Relaxed surfaces of Ti5GeSi8Al (P-1)

Miller indices refer to the conventional cell with roughly a = 4.9 Å, b = 7.7 Å, c = 11.8 Å, alpha = 102.1°, beta = 91.0°, gamma = 79.6°. A slab's termination, or an adsorbate's site, needn't be the most stable one. Unless it was free, the lattice is the bulk crystal's, which may come from another functional.

A (001) slab with O added as an adsorbate (Al2Ge2OSi16Ti10), relaxed in RPBE with the first 18 atoms held:
31
Lattice="4.9972 0 0 1.4045 7.6432 0 0 0 24.7283" pbc="T T F"
Ge 5.041 3.171 6.005
Ti 1.218 0.57 6.212
Si 3.856 5.735 6.304
Si 3.73 1.056 6.808
Ti 2.52 3.504 6.797
Si 1.359 6.065 6.853
Si 1.231 2.092 8.524
Ti 5.055 4.601 8.5
Al 3.848 7.18 8.505
Si 3.725 2.416 9.014
Si 2.529 5.037 9.114
Ti 6.348 7.6 9.108
Si 1.248 3.645 10.799
Si 5.031 6.211 10.846
Ti 2.441 1.14 10.858
Si 4.944 1.501 11.429
Ti 3.751 4.005 11.37
Si 2.566 6.577 11.382
Si 3.663 0.083 13.103
Ti 1.246 5.173 13.08
Si 2.457 2.735 13.204
Ti 1.141 0.541 13.735
Si 4.944 3.038 13.69
Al 3.742 5.613 13.828
Ti 3.652 1.576 15.409
Si 2.406 4.034 15.387
Si 1.312 6.646 15.362
Ge 1.135 1.958 16.243
Ti 4.895 4.559 16.175
Si 3.832 7.055 16.19
O 4.11 5.824 17.333

A (001) slab with O added as an adsorbate (Al2Ge2OSi16Ti10), relaxed in RPBE with the first 18 atoms held:
31
Lattice="4.9972 0 0 1.4045 7.6432 0 0 0 24.7283" pbc="T T F"
Ge 5.041 3.171 6.005
Ti 1.218 0.57 6.212
Si 3.856 5.735 6.304
Si 3.73 1.056 6.808
Ti 2.52 3.504 6.797
Si 1.359 6.065 6.853
Si 1.231 2.092 8.524
Ti 5.055 4.601 8.5
Al 3.848 7.18 8.505
Si 3.725 2.416 9.014
Si 2.529 5.037 9.114
Ti 6.348 7.6 9.108
Si 1.248 3.645 10.799
Si 5.031 6.211 10.846
Ti 2.441 1.14 10.858
Si 4.944 1.501 11.429
Ti 3.751 4.005 11.37
Si 2.566 6.577 11.382
Si 3.667 0.119 13.144
Ti 1.234 5.225 13.109
Si 2.49 2.738 13.243
Ti 1.157 0.514 13.653
Si 4.992 3.042 13.704
Al 3.717 5.558 13.741
Si 1.342 6.745 15.449
Ti 3.703 1.703 15.52
Si 2.352 4.033 15.523
Si 3.84 7.075 15.852
Ti 4.931 4.538 15.969
Ge 1.165 1.681 16.254
O 3.491 3.578 16.769

A (001) slab with O added as an adsorbate (Al2Ge2OSi16Ti10), relaxed in RPBE with the first 18 atoms held:
31
Lattice="4.9972 0 0 1.4045 7.6432 0 0 0 24.7283" pbc="T T F"
Ge 5.041 3.171 6.005
Ti 1.218 0.57 6.212
Si 3.856 5.735 6.304
Si 3.73 1.056 6.808
Ti 2.52 3.504 6.797
Si 1.359 6.065 6.853
Si 1.231 2.092 8.524
Ti 5.055 4.601 8.5
Al 3.848 7.18 8.505
Si 3.725 2.416 9.014
Si 2.529 5.037 9.114
Ti 6.348 7.6 9.108
Si 1.248 3.645 10.799
Si 5.031 6.211 10.846
Ti 2.441 1.14 10.858
Si 4.944 1.501 11.429
Ti 3.751 4.005 11.37
Si 2.566 6.577 11.382
Ti 1.234 5.214 13.076
Si 3.685 0.127 13.158
Si 2.444 2.705 13.172
Ti 1.176 0.556 13.74
Si 4.928 3.05 13.72
Al 3.727 5.621 13.688
Si 2.271 4.205 15.24
Si 1.283 6.681 15.421
Ti 3.655 1.794 15.668
Si 3.902 6.848 15.967
Ti 4.832 4.418 16.055
Ge 1.101 1.018 16.634
O 4.293 2.96 17.035

A (001) slab with O added as an adsorbate (Al2Ge2OSi16Ti10), relaxed in RPBE with the first 18 atoms held:
31
Lattice="4.9972 0 0 1.4045 7.6432 0 0 0 24.7283" pbc="T T F"
Ge 5.041 3.171 6.005
Ti 1.218 0.57 6.212
Si 3.856 5.735 6.304
Si 3.73 1.056 6.808
Ti 2.52 3.504 6.797
Si 1.359 6.065 6.853
Si 1.231 2.092 8.524
Ti 5.055 4.601 8.5
Al 3.848 7.18 8.505
Si 3.725 2.416 9.014
Si 2.529 5.037 9.114
Ti 6.348 7.6 9.108
Si 1.248 3.645 10.799
Si 5.031 6.211 10.846
Ti 2.441 1.14 10.858
Si 4.944 1.501 11.429
Ti 3.751 4.005 11.37
Si 2.566 6.577 11.382
Si 3.672 0.095 13.127
Ti 1.275 5.183 13.134
Si 2.469 2.748 13.232
Ti 1.15 0.549 13.665
Si 4.963 3.018 13.673
Al 3.754 5.605 13.784
Ti 3.62 1.638 15.428
Si 2.439 4.04 15.401
Si 6.224 6.783 15.358
Si 3.638 7.144 15.942
Ge 1.104 1.911 16.223
Ti 4.934 4.642 16.357
O 5.067 4.761 17.985

A (001) slab with NH2 added as an adsorbate (Al2Ge2H2NSi16Ti10), relaxed in RPBE with the first 18 atoms held:
33
Lattice="4.9972 0 0 1.4045 7.6432 0 0 0 24.7283" pbc="T T F"
Ge 5.041 3.171 6.005
Ti 1.218 0.57 6.212
Si 3.856 5.735 6.304
Si 3.73 1.056 6.808
Ti 2.52 3.504 6.797
Si 1.359 6.065 6.853
Si 1.231 2.092 8.524
Ti 5.055 4.601 8.5
Al 3.848 7.18 8.505
Si 3.725 2.416 9.014
Si 2.529 5.037 9.114
Ti 6.348 7.6 9.108
Si 1.248 3.645 10.799
Si 5.031 6.211 10.846
Ti 2.441 1.14 10.858
Si 4.944 1.501 11.429
Ti 3.751 4.005 11.37
Si 2.566 6.577 11.382
Si 3.664 0.093 13.102
Ti 1.249 5.173 13.084
Si 2.463 2.728 13.202
Si 4.949 3.054 13.696
Ti 1.14 0.544 13.761
Al 3.743 5.603 13.792
Ti 3.698 1.624 15.414
Si 2.423 4.084 15.417
Si 1.299 6.639 15.368
Si 3.872 7.059 15.995
Ti 4.953 4.56 16.081
Ge 1.168 2.017 16.27
N 4.05 6.009 17.546
H 3.163 5.737 17.974
H 4.642 6.452 18.256

A (001) slab with NH2 added as an adsorbate (Al2Ge2H2NSi16Ti10), relaxed in RPBE with the first 18 atoms held:
33
Lattice="4.9972 0 0 1.4045 7.6432 0 0 0 24.7283" pbc="T T F"
Ge 5.041 3.171 6.005
Ti 1.218 0.57 6.212
Si 3.856 5.735 6.304
Si 3.73 1.056 6.808
Ti 2.52 3.504 6.797
Si 1.359 6.065 6.853
Si 1.231 2.092 8.524
Ti 5.055 4.601 8.5
Al 3.848 7.18 8.505
Si 3.725 2.416 9.014
Si 2.529 5.037 9.114
Ti 6.348 7.6 9.108
Si 1.248 3.645 10.799
Si 5.031 6.211 10.846
Ti 2.441 1.14 10.858
Si 4.944 1.501 11.429
Ti 3.751 4.005 11.37
Si 2.566 6.577 11.382
Si 3.66 0.09 13.116
Ti 1.263 5.186 13.11
Si 2.469 2.742 13.237
Ti 1.137 0.533 13.686
Si 4.965 3.049 13.714
Al 3.754 5.578 13.768
Ti 3.653 1.626 15.419
Si 2.444 4.066 15.444
Si 1.235 6.725 15.366
Si 3.682 7.102 15.906
Ge 1.138 1.906 16.224
Ti 4.96 4.608 16.243
N 5.092 4.707 18.164
H 5.524 5.45 18.715
H 4.745 3.987 18.8
